Relaxed crystal structures

MnFeGe (P-62m), relaxed in r2SCAN:
{"group": "P-62m", "cell": {"a": 6.561, "c": 3.167}, "sites": [["Mn", "3f", 0.388, 0, 0], ["Fe", "3g", 0.73, 0, 0.5], ["Ge", "1a", 0, 0, 0], ["Ge", "2d", "1/3", "2/3", 0.5]]}

Mn7Fe5Ge6 (Amm2), relaxed in r2SCAN:
{"group": "Amm2", "cell": {"a": 6.444, "b": 11.351, "c": 6.563}, "sites": [["Mn", "4c", 0.2525, 0, 0.388], ["Mn", "8f", 0.2539, 0.1973, 0.8056], ["Mn", "2a", 0, 0, 0.7367], ["Fe", "2b", 0.5, 0, 0.7343], ["Fe", "4d", 0, 0.3681, 0.6269], ["Fe", "4e", 0.5, 0.3628, 0.6412], ["Ge", "4c", 0.2591, 0, 0.0054], ["Ge", "4d", 0, 0.3325, -0.0045], ["Ge", "4e", 0.5, 0.3344, 0.0031]]}
